Relaxed structures: P4/mmm CoPt(001) on P42/nmc ZrO2(001)

2 cells of CoPt(001) on 1 of ZrO2(001), with [1-10] along [100]; the film is strained by −4.8% and −4.8% in the plane and +5.3% along its normal. The learned potential PET-MAD placed the film on the substrate, for up to three pairs of terminations. DFT then relaxed up to 6 Å on each side of the interface, with the rest of the substrate held and the rest of the film rigid, and the same atoms of each slab alone.

The interface (8 Co, 14 O, 8 Pt and 7 Zr atoms), relaxed in r2SCAN+rVV10:
37
Lattice="3.5958 0 0 0 3.5958 0 0 0 46.08" pbc="T T F"
O 1.779 0.008 6.684
Zr 1.781 1.804 7.631
O 3.58 1.808 8.568
O 1.781 0.009 9.3
Zr 3.577 0.001 10.271
O 3.589 1.799 11.276
O 1.796 0 11.881
Zr 1.798 1.798 12.89
O 0 1.798 13.931
O 1.798 0 14.45
Zr 0 0 15.491
O 0 1.798 16.532
O 1.798 0 17.05
Zr 1.798 1.798 18.091
O 0.001 1.807 19.114
O 1.8 0.014 19.671
Zr 0.001 0.029 20.691
O 0.01 1.826 21.691
O 1.81 0.041 22.317
Zr 1.818 1.84 23.275
O 0.017 1.961 24.265
Co 0.955 1.082 25.827
Co 2.681 2.908 25.805
Pt 2.716 1.098 27.739
Pt 0.921 2.897 27.741
Co 0.914 1.107 29.696
Co 2.723 2.895 29.694
Pt 2.717 1.103 31.637
Pt 0.919 2.901 31.637
Co 0.919 1.103 33.591
Co 2.717 2.901 33.591
Pt 2.717 1.103 35.545
Pt 0.919 2.901 35.545
Co 0.919 1.103 37.5
Co 2.717 2.901 37.5
Pt 2.717 1.103 39.454
Pt 0.919 2.901 39.454

The strained slab of P4/mmm CoPt(001) alone (8 Co and 8 Pt atoms), relaxed in r2SCAN+rVV10:
16
Lattice="3.5958 0 0 0 3.5958 0 0 0 26.88" pbc="T T F"
Co 0.921 1.114 6.633
Co 2.719 2.912 6.633
Pt 2.719 1.115 8.559
Pt 0.921 2.913 8.559
Co 0.921 1.115 10.508
Co 2.719 2.913 10.508
Pt 2.719 1.114 12.463
Pt 0.921 2.912 12.463
Co 0.921 1.114 14.417
Co 2.719 2.912 14.417
Pt 2.719 1.114 16.372
Pt 0.921 2.912 16.372
Co 0.921 1.114 18.326
Co 2.719 2.912 18.326
Pt 2.719 1.114 20.28
Pt 0.921 2.912 20.28
